Relaxed structures from a DFT study of an O vacancy near the interface of amorphous Al2O3 on amorphous SiO2

They can include metastable forms and reference structures, such as a clean host or a free molecule. Learned potentials proposed many of the starting structures, and made any amorphous part.

A periodic cell (Al52O147Si35, charge +2), relaxed in r2SCAN:
234
Lattice="11 0 0 0 11 0 0 0 24.3453" pbc="T T T"
Al 2.401 8.355 0.029
Al 5.375 0.997 0.114
Al 2.53 2.911 0.137
O 2.901 6.328 0.185
Si 7.137 7.38 0.236
O 4.205 8.684 0.342
O 1.087 1.948 0.376
Si 8.928 5.125 0.404
O 4.101 2.161 0.51
Al 6.039 4.781 0.577
O 2.372 10.253 0.589
Al 0.889 0.206 0.724
Al 10.555 2.792 0.837
O 9.473 1.524 1.154
O 7.69 4.319 1.16
O 6.09 6.508 1.186
Al 9.857 7.739 1.193
O 8.099 8.271 1.24
O 9.577 6.012 1.644
Al 3.837 10.001 1.574
O 5.136 0.187 1.726
O 1.876 7.951 1.691
O 2.672 3.706 1.786
Al 2.41 6.273 1.924
O 5.471 4.096 2.092
Al 4.204 2.931 2.178
O 10.946 3.514 2.414
Al 8.513 1.223 2.511
O 0.622 10.861 2.478
O 10.512 8.527 2.56
O 7.496 10.802 2.745
Al 7.414 9.059 2.802
Al 1.26 9.186 2.82
Al 5.464 6.741 2.91
Al 7.151 4.071 2.989
Al 10.355 5.123 2.983
O 1.23 5.504 2.994
O 5.809 8.431 2.968
O 7.11 2.239 3.095
Al 5.946 0.836 3.228
Al 1.55 3.651 3.21
O 3.723 6.383 3.179
O 3.069 9.871 3.154
O 4.44 1.984 3.651
O 8.771 4.329 3.728
Al 0.32 0.871 3.887
O 9.581 1.292 3.935
O 1.691 1.96 3.904
O 6.386 5.591 3.982
O 8.379 8.358 4.08
O 10.15 6.265 4.303
Al 10.196 7.998 4.281
O 2.788 4.023 4.505
O 0.97 8.565 4.468
Al 3.873 10.285 4.641
O 5.559 10.813 4.65
Al 3.062 5.724 4.752
Al 3.183 2.31 5.006
Al 9.123 5.202 5.31
Al 9.354 2.315 5.35
O 10.866 3.193 5.382
O 0.246 10.864 5.42
O 3.031 0.528 5.632
O 3.572 8.803 5.587
Al 6.201 5.94 5.788
Al 7.888 8.216 5.792
O 4.376 5.742 5.908
Al 1.889 8.306 5.89
O 1.927 6.56 5.974
O 8.045 6.381 6.107
O 7.958 10.027 6.101
Al 6.516 0.059 6.164
O 8.482 3.661 6.17
O 6.123 7.734 6.16
O 9.835 8.358 6.151
Al 9.699 10.353 6.374
Al 1.595 0.072 6.528
O 6.595 1.716 6.483
O 9.469 1.162 6.701
O 10.364 5.467 6.69
Al 4.761 8.575 6.849
O 3.502 2.972 6.885
Al 10.783 3.813 6.977
Al 7.111 3.182 7.146
O 6.082 4.606 7.072
O 5.594 10.073 7.237
O 1.68 9.449 7.317
Al 4.287 4.614 7.391
Al 1.536 5.88 7.57
Al 9.675 6.853 7.556
O 1.18 1.307 7.693
O 1.334 4.144 7.673
Al 2.228 2.704 8.139
O 10.034 10.375 8.18
Al 10.426 1.181 8.287
O 3.163 5.82 8.325
O 10.111 2.967 8.414
O 0.347 6.973 8.421
O 8.537 8.031 8.398
O 4.033 8.763 8.474
O 8.841 5.66 8.837
O 7.425 3.272 8.938
Al 2.458 9.312 8.958
Al 5.678 9.72 8.976
Al 8.739 9.624 9.063
O 4.476 4.037 9.249
Al 9.03 3.987 9.335
O 7.306 10.558 9.288
Al 7.612 6.838 9.439
O 6.194 8.119 9.677
O 5.042 0.195 9.785
O 1.898 2.628 9.904
Al 6.094 3.993 9.898
O 2.446 10.733 10.002
Al 3.361 5.238 10.07
O 10.835 0.81 10.179
Al 0.644 6.886 10.156
O 2.002 8.059 10.208
O 1.495 5.349 10.324
O 6.447 5.659 10.291
Al 6.672 0.776 10.539
Al 1.625 1.106 10.812
O 9.364 9.651 10.839
O 9.851 3.957 10.894
O 8.344 1.109 11.066
O 4.095 6.638 11.08
O 8.056 7.319 11.077
Si 9.678 0.276 11.227
O 6.256 2.81 11.22
Al 1.277 3.807 11.236
Al 5.942 7.216 11.233
Al 4.061 10.732 11.179
O 10.575 7.411 11.384
Si 2.989 7.787 11.54
O 3.068 4.107 11.709
Si 9.224 8.163 11.739
O 3.803 9.114 11.799
O 5.817 0.151 11.999
O 3.06 0.828 12.142
O 0.914 2.245 12.196
Si 9.552 4.134 12.465
O 1.961 7.126 12.605
O 10.331 0.309 12.703
O 7.923 4.385 12.695
O 0.207 4.877 12.707
Si 6.597 3.353 12.756
O 6.188 7.967 12.796
O 5.253 4.2 13.227
O 8.789 8.498 13.239
Si 3.609 4.03 13.257
Si 10.835 1.723 13.354
O 9.692 2.839 13.377
Si 1.297 5.939 13.529
Si 6.189 0.475 13.555
O 6.824 1.992 13.623
Si 3.321 1.036 13.772
Si 7.234 8.626 13.836
O 3.256 2.633 13.989
O 2.615 5.098 14.012
O 7.088 10.257 14.074
O 4.747 0.493 14.272
O 2.242 0.149 14.557
O 0.376 6.575 14.65
O 0.201 1.558 14.884
O 7.151 7.912 15.268
Si 1.169 0.548 15.711
Si 10.844 6.592 16.191
O 0.384 10.287 16.266
O 9.672 5.49 16.399
O 10.227 8.043 16.531
O 1.886 1.35 16.869
Si 6.862 7.954 16.866
O 1.118 6.267 17.097
O 5.351 7.45 17.145
O 7.106 9.508 17.346
Si 10.674 9.347 17.38
O 8.115 1.261 17.623
O 1.753 3.783 17.639
O 7.712 6.779 17.581
Si 8.758 5.568 17.764
O 3.161 8.422 17.932
O 8.118 4.072 17.974
O 3.406 5.788 18.14
O 9.463 10.099 18.1
Si 7.964 10.677 18.13
Si 1.898 2.282 18.176
Si 1.861 5.306 18.156
Si 4.199 7.21 18.232
Si 7.955 2.579 18.627
O 0.659 8.912 18.564
O 3.314 2.043 18.916
O 9.728 6.11 18.945
Si 2.175 9.025 19.06
O 0.747 1.817 19.238
O 6.474 2.329 19.268
O 2.541 10.56 19.308
O 1.119 5.347 19.6
O 7.291 10.835 19.604
O 4.731 7.279 19.78
O 9.021 2.482 19.864
Si 3.31 0.808 19.974
Si 6.3 0.991 20.194
Si 10.678 5.794 20.226
O 4.811 0.391 20.253
O 2.37 8.117 20.379
Si 0.784 1.429 20.835
O 9.778 4.736 21.038
Si 3.716 7.507 21.037
O 10.977 0.1 21.245
O 2.368 1.268 21.236
Si 9.562 3.179 21.24
O 10.992 6.894 21.328
O 0.024 2.597 21.646
O 6.578 1.394 21.706
O 3.434 6.178 21.901
O 4.351 8.613 22.026
O 9.891 8.994 22.132
O 8.508 2.934 22.443
Si 10.102 10.54 22.509
Si 10.999 7.89 22.586
O 8.695 0.311 22.683
Si 7.711 1.574 22.828
O 1.51 8.355 22.924
O 2.509 4.064 23.241
Si 3.463 5.35 23.286
Si 5.078 9.131 23.336
O 5.148 10.704 23.373
O 6.486 8.339 23.504
O 4.984 4.881 23.61
O 8.003 6.181 23.878
O 10.833 10.54 23.932
O 10.47 7.327 24.013
O 6.904 1.747 24.221
O 10.051 4.159 24.219

A periodic cell (Al52O147Si35), relaxed in r2SCAN:
234
Lattice="11 0 0 0 11 0 0 0 24.3453" pbc="T T T"
Al 5.354 1.02 0.135
Al 2.385 8.412 0.058
Al 2.496 2.93 0.166
O 2.881 6.355 0.226
Si 7.107 7.408 0.258
O 1.047 1.966 0.383
Si 8.889 5.15 0.419
O 4.189 8.719 0.369
O 4.072 2.178 0.519
Al 5.991 4.808 0.597
O 2.375 10.298 0.606
Al 0.876 0.227 0.756
Al 10.514 2.809 0.862
O 9.429 1.539 1.169
O 7.644 4.343 1.152
O 6.055 6.533 1.198
Al 9.826 7.769 1.225
O 8.066 8.304 1.256
O 9.538 6.041 1.65
Al 3.829 10.023 1.624
O 5.119 0.22 1.747
O 1.857 8.004 1.712
O 2.637 3.7 1.806
Al 2.376 6.323 1.962
O 5.43 4.102 2.093
Al 4.166 2.938 2.207
O 10.91 3.524 2.432
Al 8.49 1.248 2.549
O 0.602 10.885 2.501
O 10.482 8.555 2.589
Al 7.383 9.083 2.845
O 7.473 10.825 2.773
Al 5.425 6.775 2.937
O 5.762 8.471 2.947
Al 1.232 9.211 2.868
Al 7.115 4.1 3.005
Al 10.315 5.144 2.99
O 1.178 5.522 2.959
O 7.079 2.265 3.099
Al 1.516 3.675 3.232
O 3.683 6.416 3.215
O 3.046 9.908 3.188
Al 5.918 0.866 3.268
O 4.415 2.012 3.682
O 8.738 4.379 3.699
Al 0.304 0.893 3.924
O 1.673 1.983 3.913
O 9.565 1.32 3.956
O 6.345 5.602 3.96
O 8.337 8.346 4.099
O 10.137 6.272 4.315
Al 10.164 8.005 4.317
O 2.75 4.057 4.51
O 0.954 8.549 4.487
Al 3.85 10.299 4.695
O 5.534 10.844 4.678
Al 3.052 5.743 4.818
Al 3.151 2.342 5.055
Al 9.096 5.197 5.323
Al 9.362 2.289 5.418
O 10.861 3.182 5.427
O 0.221 10.872 5.429
O 2.99 0.543 5.649
O 3.527 8.792 5.583
Al 6.198 5.926 5.79
Al 7.874 8.206 5.843
O 4.383 5.73 5.924
Al 1.843 8.311 5.935
O 1.923 6.567 6.042
O 8.44 3.635 6.117
O 7.998 6.367 6.072
O 6.09 7.724 6.128
O 9.829 8.381 6.143
O 7.935 10.028 6.101
Al 6.495 0.054 6.221
Al 9.672 10.335 6.432
Al 1.557 0.093 6.558
O 6.593 1.697 6.6
O 9.454 1.143 6.747
O 10.292 5.46 6.693
Al 4.714 8.52 6.845
O 3.476 2.97 6.877
Al 10.782 3.839 7.021
O 6.106 4.578 7.035
Al 7.155 3.18 7.221
O 5.536 10.025 7.205
O 1.626 9.471 7.326
Al 4.339 4.581 7.433
Al 9.709 6.818 7.645
O 1.144 1.334 7.702
O 1.345 4.176 7.664
Al 1.635 5.894 7.688
Al 2.208 2.722 8.174
O 9.992 10.362 8.229
O 3.264 5.801 8.341
O 8.513 8.022 8.335
Al 10.398 1.189 8.354
O 10.095 2.985 8.432
O 0.374 6.975 8.439
O 3.949 8.744 8.438
O 8.883 5.668 8.9
O 7.503 3.327 8.985
Al 2.406 9.339 8.98
Al 5.614 9.656 8.951
Al 8.712 9.581 9.138
O 4.552 4 9.213
O 7.233 10.458 9.252
Al 7.588 6.819 9.406
Al 9.125 4.005 9.52
O 6.123 8.038 9.571
O 4.965 0.163 9.674
O 1.872 2.686 9.909
Al 6.146 3.934 9.965
O 2.37 10.78 9.986
Al 3.408 5.155 10.116
O 10.799 0.845 10.2
Al 0.665 6.882 10.203
O 1.999 8.082 10.218
O 1.573 5.389 10.256
O 6.44 5.652 10.257
Al 6.571 0.736 10.437
O 8.268 1.139 10.84
Al 1.575 1.198 10.837
O 9.338 9.711 10.902
O 5.955 2.466 11.031
O 10.155 4.114 10.955
O 4.106 6.637 11.032
O 8.039 7.471 10.97
Al 4.005 10.771 11.09
Si 9.59 0.364 11.224
Al 5.899 7.174 11.168
Al 1.084 3.942 11.3
O 10.613 7.512 11.377
Si 3.049 7.816 11.501
O 3.221 4.107 11.646
O 3.894 9.135 11.65
Si 9.224 8.159 11.76
O 7.738 3.919 11.937
O 5.789 10.968 11.899
O 3.034 0.87 12.08
O 0.855 2.271 12.2
Si 6.547 3.009 12.507
Si 9.267 4.621 12.519
O 10.065 0.553 12.742
O 2.148 7.307 12.714
O 0.902 4.9 12.782
O 6.162 7.791 12.784
O 5.382 3.95 13.153
Si 3.748 4.03 13.183
Si 10.653 1.998 13.315
O 8.741 8.467 13.253
O 9.639 3.204 13.363
Si 6.099 0.294 13.46
O 6.868 1.738 13.464
Si 1.733 5.975 13.598
Si 3.247 1.103 13.702
Si 7.182 8.478 13.818
O 3.209 2.691 13.95
O 3.175 5.298 14.027
O 6.908 10.077 14.098
O 4.66 0.481 14.165
O 2.132 0.251 14.485
O 0.073 1.715 14.842
O 0.833 6.524 14.811
O 7.125 7.777 15.267
Si 1.032 0.671 15.598
Si 0.061 6.574 16.21
O 0.249 10.397 16.16
O 9.893 5.459 16.424
O 10.362 8.019 16.448
O 1.786 1.384 16.81
Si 6.933 7.858 16.864
O 1.184 6.354 17.343
O 5.465 7.303 17.264
O 7.14 9.432 17.329
Si 10.712 9.361 17.273
O 7.868 6.731 17.549
O 8.21 1.199 17.615
O 1.731 3.803 17.681
Si 8.92 5.527 17.731
O 8.269 4.022 17.928
O 3.275 8.361 17.937
Si 1.868 2.273 18.129
O 9.484 9.989 18.096
Si 8.006 10.607 18.1
Si 1.907 5.286 18.287
O 3.47 5.719 18.297
Si 4.276 7.138 18.313
O 0.76 9 18.43
Si 8.059 2.542 18.585
O 3.306 2.03 18.838
O 9.811 6.055 18.986
Si 2.245 9.012 18.992
O 0.755 1.774 19.223
O 6.562 2.32 19.21
O 2.639 10.534 19.265
O 7.312 10.801 19.567
O 1.174 5.253 19.746
Si 3.345 0.816 19.912
O 9.078 2.455 19.87
O 4.758 7.285 19.874
Si 6.357 0.992 20.142
O 4.854 0.443 20.205
Si 10.717 5.748 20.291
O 2.357 8.119 20.342
Si 0.815 1.419 20.821
O 9.771 4.721 21.098
Si 3.682 7.534 21.07
O 2.405 1.253 21.187
Si 9.601 3.154 21.25
O 10.991 0.115 21.279
O 0.007 6.866 21.386
O 0.085 2.609 21.629
O 6.631 1.387 21.657
O 3.381 6.215 21.943
O 4.291 8.657 22.06
O 9.914 8.994 22.129
O 8.566 2.875 22.458
Si 10.111 10.536 22.529
Si 0.009 7.894 22.614
O 8.682 0.262 22.712
Si 7.717 1.546 22.824
O 1.519 8.375 22.937
O 2.475 4.092 23.276
Si 3.425 5.381 23.322
Si 5.051 9.162 23.357
O 5.143 10.733 23.38
O 6.452 8.354 23.512
O 4.952 4.91 23.616
O 7.986 6.224 23.889
O 10.835 10.54 23.956
O 10.475 7.373 24.052
O 6.879 1.755 24.19
O 10.014 4.18 24.242

A periodic cell (Al52O147Si35, charge +1, net moment 1 μB), relaxed in r2SCAN:
234
Lattice="11 0 0 0 11 0 0 0 24.3453" pbc="T T T"
Al 2.399 8.383 0.034
Al 5.37 1.004 0.12
Al 2.52 2.919 0.143
O 2.894 6.341 0.195
Si 7.13 7.391 0.235
O 4.203 8.7 0.347
O 1.075 1.956 0.375
Si 8.916 5.136 0.399
O 4.091 2.166 0.506
Al 6.019 4.79 0.571
O 2.379 10.275 0.592
Al 0.889 0.215 0.735
Al 10.541 2.798 0.843
O 7.672 4.329 1.139
O 9.458 1.529 1.156
O 6.079 6.517 1.177
Al 9.849 7.752 1.201
O 8.089 8.286 1.237
O 9.565 6.025 1.634
Al 3.838 10.007 1.593
O 5.131 0.2 1.733
O 1.872 7.976 1.693
O 2.663 3.702 1.788
Al 2.397 6.296 1.933
O 5.455 4.096 2.078
Al 4.192 2.929 2.185
O 10.936 3.515 2.417
Al 8.507 1.233 2.524
O 0.617 10.868 2.486
O 10.506 8.534 2.57
Al 7.405 9.067 2.811
Al 1.252 9.194 2.839
O 7.489 10.81 2.755
Al 5.447 6.752 2.908
O 5.793 8.443 2.945
Al 7.138 4.083 2.982
Al 10.34 5.131 2.973
O 1.21 5.512 2.969
O 7.098 2.249 3.083
Al 5.937 0.848 3.244
Al 1.54 3.659 3.211
O 3.705 6.398 3.188
O 3.061 9.879 3.165
O 4.435 1.996 3.662
O 8.76 4.357 3.691
Al 0.32 0.88 3.902
O 9.579 1.299 3.941
O 1.692 1.967 3.898
O 6.366 5.593 3.956
O 8.368 8.351 4.077
O 10.15 6.262 4.298
Al 10.189 7.993 4.292
O 2.767 4.039 4.503
O 0.971 8.552 4.476
O 5.548 10.805 4.65
Al 3.861 10.287 4.66
Al 3.052 5.734 4.777
Al 3.173 2.326 5.026
Al 9.104 5.195 5.3
Al 9.362 2.291 5.383
O 10.875 3.162 5.407
O 0.244 10.864 5.425
O 3.018 0.533 5.636
O 3.56 8.803 5.598
Al 6.196 5.934 5.773
Al 7.882 8.199 5.798
O 4.38 5.729 5.898
Al 1.874 8.308 5.915
O 1.932 6.565 6.022
O 8.451 3.64 6.109
O 8.012 6.37 6.063
O 6.107 7.731 6.142
O 9.838 8.352 6.145
O 7.957 10.012 6.092
Al 6.516 0.04 6.167
O 6.589 1.701 6.45
Al 9.695 10.334 6.391
Al 1.587 0.083 6.545
O 9.455 1.139 6.72
O 10.318 5.455 6.672
O 3.495 2.969 6.871
Al 4.753 8.564 6.861
Al 10.812 3.834 6.985
O 6.092 4.59 7.038
Al 7.112 3.164 7.126
O 5.604 10.053 7.242
O 1.67 9.46 7.328
Al 4.317 4.595 7.397
Al 9.707 6.831 7.589
O 1.171 1.327 7.694
O 1.361 4.174 7.664
Al 1.627 5.898 7.66
Al 2.233 2.722 8.162
O 10.032 10.359 8.189
Al 10.42 1.181 8.301
O 3.263 5.823 8.332
O 10.11 2.973 8.399
O 0.363 6.957 8.446
O 8.547 8.013 8.383
O 4.022 8.772 8.477
O 8.835 5.639 8.816
O 7.431 3.232 8.901
Al 2.451 9.333 8.976
Al 5.678 9.699 8.987
Al 8.743 9.597 9.081
O 4.505 3.989 9.226
O 7.307 10.528 9.31
Al 9.054 3.98 9.374
Al 7.615 6.809 9.425
O 6.204 8.076 9.648
O 5.041 0.208 9.741
O 1.909 2.68 9.905
Al 6.117 3.924 9.896
O 2.424 10.78 9.979
Al 3.411 5.19 10.103
O 10.799 0.828 10.172
Al 0.677 6.879 10.202
O 2.013 8.084 10.22
O 1.591 5.389 10.266
O 6.456 5.61 10.271
Al 6.639 0.763 10.546
Al 1.614 1.179 10.801
O 9.378 9.625 10.845
O 10.155 4.18 10.885
O 4.13 6.636 11.047
O 8.322 1.06 11.108
O 8.083 7.295 11.054
Al 4.039 10.775 11.125
Si 9.68 0.242 11.238
O 6.12 2.647 11.176
Al 5.939 7.163 11.207
Al 1.238 3.95 11.352
O 10.62 7.423 11.427
Si 3.059 7.816 11.514
O 3.142 4.12 11.718
O 3.906 9.135 11.671
Si 9.241 8.123 11.752
Si 8.989 3.641 11.909
O 5.777 0.066 11.979
O 3.044 0.853 12.108
O 0.912 2.252 12.171
O 7.652 4.243 12.63
O 10.349 0.308 12.701
Si 6.421 3.169 12.743
O 2.136 7.283 12.702
O 0.791 4.905 12.779
O 6.182 7.853 12.794
O 9.591 2.825 13.137
O 8.758 8.487 13.234
Si 10.795 1.786 13.284
Si 3.588 4.045 13.295
O 5.211 4.053 13.307
Si 6.075 0.353 13.551
O 6.751 1.845 13.617
Si 1.59 6.005 13.602
Si 3.215 1.065 13.74
Si 7.204 8.536 13.833
O 3.114 2.653 13.998
O 2.976 5.284 14.135
O 6.952 10.143 14.112
O 4.622 0.46 14.243
O 2.087 0.201 14.491
O 0.631 6.621 14.731
O 0.086 1.695 14.846
O 7.161 7.824 15.27
Si 1.033 0.644 15.647
Si 10.961 6.612 16.193
O 0.219 10.405 16.22
O 9.795 5.495 16.397
O 10.279 8.051 16.498
O 1.808 1.387 16.815
Si 6.907 7.897 16.867
O 1.151 6.338 17.235
O 5.414 7.369 17.196
Si 10.668 9.372 17.338
O 7.125 9.466 17.333
O 8.169 1.221 17.624
O 1.724 3.808 17.646
O 7.796 6.748 17.576
Si 8.856 5.547 17.735
O 8.216 4.041 17.932
O 3.231 8.396 17.924
Si 1.866 2.292 18.136
Si 7.975 10.636 18.128
Si 1.883 5.306 18.219
O 3.44 5.753 18.215
O 9.457 10.025 18.157
Si 4.243 7.171 18.264
O 0.725 8.981 18.473
Si 8.015 2.562 18.599
O 3.297 2.049 18.852
O 9.784 6.075 18.959
Si 2.222 9.03 19.01
O 0.74 1.802 19.216
O 6.523 2.337 19.229
O 2.602 10.559 19.266
O 7.277 10.821 19.588
O 1.157 5.298 19.679
O 4.748 7.283 19.82
Si 3.321 0.831 19.925
O 9.049 2.474 19.868
O 4.824 0.449 20.23
Si 6.322 1.011 20.165
Si 10.706 5.772 20.257
O 2.368 8.13 20.347
Si 0.792 1.43 20.815
Si 3.699 7.525 21.044
O 9.779 4.737 21.072
O 10.984 0.109 21.249
O 2.379 1.275 21.193
Si 9.579 3.175 21.245
O 0.005 6.889 21.347
O 0.05 2.604 21.634
O 6.604 1.408 21.678
O 3.404 6.201 21.912
O 4.323 8.636 22.036
O 9.903 8.999 22.128
O 8.535 2.916 22.451
Si 10.109 10.544 22.51
Si 0.01 7.899 22.592
O 8.693 0.296 22.687
Si 7.716 1.567 22.823
O 1.52 8.372 22.92
O 2.496 4.077 23.25
Si 3.446 5.366 23.292
Si 5.071 9.145 23.338
O 5.156 10.716 23.37
O 6.475 8.344 23.497
O 4.972 4.897 23.598
O 8.006 6.203 23.87
O 10.84 10.547 23.934
O 10.484 7.353 24.026
O 6.896 1.75 24.204
O 10.043 4.168 24.225

A periodic cell (Al52O147Si35), relaxed in r2SCAN:
234
Lattice="11 0 0 0 11 0 0 0 24.3453" pbc="T T T"
Al 5.347 0.993 0.135
Al 2.488 2.9 0.147
Al 2.378 8.405 0.05
O 2.86 6.335 0.204
Si 7.116 7.411 0.245
O 1.035 1.94 0.371
Si 8.889 5.147 0.411
O 4.185 8.695 0.361
O 4.065 2.152 0.509
Al 5.982 4.811 0.578
O 2.38 10.287 0.605
Al 0.873 0.202 0.767
Al 10.505 2.798 0.849
O 7.636 4.344 1.133
O 9.431 1.524 1.183
O 6.054 6.538 1.172
Al 9.839 7.757 1.237
O 8.079 8.304 1.248
O 9.537 6.032 1.646
Al 3.833 9.996 1.622
O 5.132 0.183 1.741
O 1.851 7.988 1.698
O 2.623 3.691 1.773
Al 2.37 6.306 1.938
O 5.423 4.1 2.071
Al 4.159 2.94 2.183
O 10.906 3.532 2.403
O 0.613 10.843 2.514
Al 8.502 1.259 2.578
O 10.507 8.517 2.612
Al 7.401 9.085 2.836
O 7.489 10.828 2.789
Al 5.419 6.769 2.912
O 5.787 8.458 2.95
Al 1.251 9.171 2.889
Al 7.123 4.103 2.994
Al 10.307 5.138 2.994
O 1.177 5.525 2.957
O 7.077 2.265 3.1
Al 1.502 3.667 3.205
O 3.674 6.425 3.183
O 3.063 9.848 3.192
Al 5.92 0.854 3.266
O 4.412 1.981 3.634
O 8.748 4.379 3.686
Al 0.316 0.85 3.933
O 1.651 1.974 3.893
O 6.36 5.608 3.915
O 9.598 1.343 3.977
O 8.376 8.376 4.093
O 10.159 6.256 4.331
Al 10.188 7.983 4.344
O 2.748 4.052 4.441
O 0.974 8.528 4.529
Al 3.862 10.253 4.699
O 5.543 10.812 4.681
Al 3.012 5.742 4.781
Al 3.152 2.318 4.989
Al 9.418 2.35 5.426
O 10.88 3.304 5.405
Al 9.125 5.178 5.351
O 0.241 10.873 5.468
O 2.99 0.51 5.602
O 3.553 8.778 5.641
Al 6.213 5.928 5.747
O 4.402 5.687 5.801
Al 7.875 8.199 5.803
O 7.991 6.375 6.002
Al 1.863 8.303 5.99
O 8.382 3.629 6.06
O 1.99 6.565 6.144
O 7.972 10.02 6.121
Al 6.5 0.009 6.225
O 6.093 7.715 6.165
O 9.832 8.33 6.201
Al 9.69 10.402 6.477
Al 1.594 0.129 6.594
O 6.558 1.651 6.593
O 3.544 2.933 6.679
O 10.299 5.473 6.729
O 9.499 1.212 6.755
Al 4.72 8.497 6.922
Al 0.005 3.927 7.013
O 6.102 4.579 7.002
Al 7.108 3.152 7.14
Al 4.343 4.533 7.247
O 5.597 9.976 7.265
O 1.678 9.495 7.367
Al 9.834 6.908 7.628
O 1.278 1.439 7.704
O 1.578 4.219 7.666
Al 1.865 5.928 7.885
Al 2.534 2.784 8.239
O 10.126 10.473 8.226
Al 10.52 1.307 8.345
O 3.59 5.88 8.314
O 10.15 3.103 8.356
O 0.476 6.966 8.465
O 8.808 8.117 8.574
O 3.989 8.753 8.555
O 8.718 5.684 8.739
O 7.359 3.286 8.937
O 4.259 3.607 8.967
Al 2.415 9.38 9.035
Al 5.713 9.611 9.008
Al 8.986 4.026 9.317
Al 8.958 9.707 9.303
O 7.33 10.367 9.343
Al 7.754 6.989 9.406
O 6.225 7.906 9.609
O 5.063 0.162 9.678
Al 5.838 3.642 9.823
O 1.948 2.725 9.93
O 2.429 10.867 9.97
Al 3.742 5.328 10.105
O 1.789 5.448 10.089
O 10.858 1.058 10.197
Al 0.685 6.859 10.245
O 1.883 8.207 10.341
O 5.619 5.277 10.385
Al 6.679 0.674 10.475
Al 1.597 1.254 10.83
O 8.297 1.296 10.82
O 9.785 4.091 10.862
O 9.515 9.939 10.925
O 5.955 2.445 11.126
O 7.759 6.689 11.126
O 4.002 6.853 11.115
Al 4.041 10.848 11.078
Si 9.638 0.508 11.215
Al 1.529 3.976 11.235
Al 5.862 6.95 11.204
O 10.316 7.187 11.201
Si 2.959 7.988 11.627
O 3.32 4.151 11.684
O 3.744 9.324 11.824
O 5.835 10.929 11.895
O 3.093 0.968 12.073
O 0.971 2.433 12.2
Si 9.076 6.775 12.15
O 7.651 4.016 12.363
Si 9.224 4.471 12.355
O 0.893 5.085 12.479
Si 6.476 2.983 12.627
O 10.075 0.837 12.736
O 2.075 7.429 12.843
O 6.025 7.739 12.769
Si 10.788 2.175 13.325
O 5.326 3.891 13.332
Si 3.716 4.005 13.277
O 8.625 7.865 13.273
Si 6.15 0.198 13.458
O 6.867 1.673 13.508
O 9.878 3.486 13.463
Si 1.641 6.011 13.543
Si 3.287 1.062 13.708
Si 7.125 8.319 13.783
O 3.187 2.649 14.016
O 3.018 5.257 14.047
O 7.03 9.963 13.985
O 4.696 0.4 14.157
O 2.144 0.212 14.457
O 0.607 6.384 14.715
O 0.196 1.827 14.842
O 6.959 7.736 15.279
Si 1.059 0.677 15.571
O 0.195 10.438 16.101
Si 10.957 6.547 16.172
O 9.755 5.484 16.426
O 10.35 8.033 16.391
O 1.835 1.313 16.815
Si 6.824 7.871 16.871
O 1.122 6.29 17.25
Si 10.668 9.388 17.213
O 5.371 7.293 17.274
O 7.041 9.455 17.3
O 8.129 1.221 17.591
O 7.783 6.779 17.585
O 1.676 3.75 17.658
Si 8.82 5.562 17.761
O 3.168 8.323 17.919
O 8.18 4.052 17.963
O 9.411 9.996 18.004
Si 1.856 2.227 18.123
Si 7.936 10.62 18.058
Si 1.832 5.246 18.238
O 3.391 5.688 18.27
Si 4.179 7.114 18.309
O 0.697 9.048 18.398
Si 7.995 2.55 18.586
O 3.286 2.026 18.859
O 9.746 6.097 18.986
Si 2.177 9.016 18.982
O 0.735 1.713 19.201
O 6.511 2.316 19.233
O 2.631 10.521 19.25
O 7.28 10.795 19.543
O 1.094 5.243 19.69
O 9.044 2.438 19.842
Si 3.323 0.8 19.921
O 4.667 7.269 19.862
Si 6.329 0.975 20.15
O 4.827 0.425 20.227
Si 10.658 5.745 20.28
O 2.287 8.133 20.342
Si 0.788 1.402 20.811
O 9.7 4.709 21.061
Si 3.608 7.531 21.071
O 2.373 1.226 21.19
Si 9.572 3.137 21.223
O 10.954 0.117 21.298
O 10.988 6.824 21.402
O 0.073 2.627 21.576
O 6.63 1.349 21.661
O 3.32 6.199 21.926
O 4.265 8.632 22.057
O 9.914 8.971 22.125
O 8.568 2.83 22.447
Si 0.007 7.872 22.617
Si 10.097 10.509 22.55
O 8.662 0.218 22.746
Si 7.711 1.512 22.833
O 1.518 8.36 22.922
O 2.473 4.059 23.253
Si 3.405 5.361 23.304
Si 5.039 9.144 23.347
O 5.124 10.716 23.369
O 6.452 8.355 23.499
O 4.941 4.914 23.593
O 7.998 6.229 23.877
O 10.829 10.503 23.973
O 10.488 7.365 24.063
O 6.869 1.737 24.19
O 10.001 4.167 24.224
